Relaxed crystal structures

Cl (Cmce), relaxed in rev-vdW-DF2:
{"group": "Cmce", "cell": {"a": 6.37, "b": 4.017, "c": 8.059}, "sites": [["Cl", "8f", 0, 0.129, 0.1095]]}

BCl3 (P63/m), relaxed in HSE06+D3:
{"group": "P6_3/m", "cell": {"a": 6.088, "c": 6.537}, "sites": [["B", "2c", "1/3", "2/3", 0.25], ["Cl", "6h", 0.0581, 0.373, 0.25]]}

C2Cl4F2 (C2/m), relaxed in rev-vdW-DF2:
{"group": "C2/m", "cell": {"a": 5.171, "b": 10.686, "c": 5.718, "beta": 99.85}, "sites": [["C", "4i", 0.0378, 0, 0.1391], ["Cl", "8j", 0.223, 0.1361, 0.2353], ["F", "4i", 0.1868, 0, 0.7679]]}

C2Cl4F2 (P21/c), relaxed in rev-vdW-DF2:
{"group": "P2_1/n", "cell": {"a": 6.576, "b": 6.515, "c": 7.391, "beta": 91.02}, "sites": [["C", "4e", 0.0323, 0.0756, 0.0782], ["F", "4e", -0.004, 0.271, 0.0207], ["Cl", "4e", 0.2952, 0.0476, 0.1294], ["Cl", "4e", 0.8874, 0.0276, 0.274]]}

SiICl2 (C2/m), relaxed in rev-vdW-DF2:
{"group": "C2/m", "cell": {"a": 6.823, "b": 11.1, "c": 7.692, "beta": 109.36}, "sites": [["Si", "4i", 0.0508, 0, 0.1612], ["I", "4i", 0.2588, 0, 0.7471], ["Cl", "8j", 0.2284, 0.1513, 0.2587]]}

SiICl2 (P21/c), relaxed in rev-vdW-DF2:
{"group": "P2_1/n", "cell": {"a": 11.798, "b": 7.186, "c": 6.485, "beta": 93.06}, "sites": [["Si", "4e", 0.0038, 0.1625, -0.0032], ["I", "4e", 0.1736, 0.2618, 0.8281], ["Cl", "4e", 0.007, 0.2577, 0.2966], ["Cl", "4e", 0.8597, 0.2587, 0.8378]]}

SiICl2 (P-1), relaxed in rev-vdW-DF2:
{"group": "P-1", "cell": {"a": 6.097, "b": 7.05, "c": 7.934, "alpha": 89.44, "beta": 116.2, "gamma": 117.08}, "sites": [["Si", "2i", 0.0548, 0.0598, 0.1583], ["I", "2i", 0.7706, 0.7508, 0.2524], ["Cl", "2i", -0.0241, 0.3129, 0.1668], ["Cl", "2i", 0.4795, 0.1797, 0.3412]]}

B4COCl6 (R3m), relaxed in rev-vdW-DF2:
{"group": "R3m", "cell": {"a": 10.878, "c": 7.474}, "sites": [["B", "3a", 0, 0, 0], ["B", "9b", 0.0866, 0.9134, 0.9311], ["C", "3a", 0, 0, 0.2009], ["O", "3a", 0, 0, 0.3534], ["Cl", "9b", 0.109, 0.891, 0.7031], ["Cl", "9b", 0.1572, 0.8428, 0.0858]]}

B4COCl6 (Pnma), relaxed in rev-vdW-DF2:
{"group": "Pnma", "cell": {"a": 12.709, "b": 11.03, "c": 7.434}, "sites": [["B", "4c", 0.9971, 0.25, -0.0112], ["B", "4c", 0.1254, 0.25, 0.9228], ["B", "8d", 0.9222, 0.3698, 0.918], ["C", "4c", 0.9957, 0.25, 0.1908], ["O", "4c", 0.9976, 0.25, 0.3443], ["Cl", "4c", 0.1609, 0.25, 0.6947], ["Cl", "8d", 0.9252, 0.4235, 0.6963], ["Cl", "4c", 0.228, 0.25, 0.0827], ["Cl", "8d", 0.8354, 0.4429, 0.069]]}

As2Cl4 (P-1), relaxed in rev-vdW-DF2:
{"group": "P-1", "cell": {"a": 4.605, "b": 6.53, "c": 6.996, "alpha": 64.44, "beta": 68.57, "gamma": 68.63}, "sites": [["As", "2i", -0.0502, 0.4349, 0.2062], ["Cl", "2i", 0.2285, 0.8643, 0.739], ["Cl", "2i", 0.5122, 0.2916, 0.7741]]}
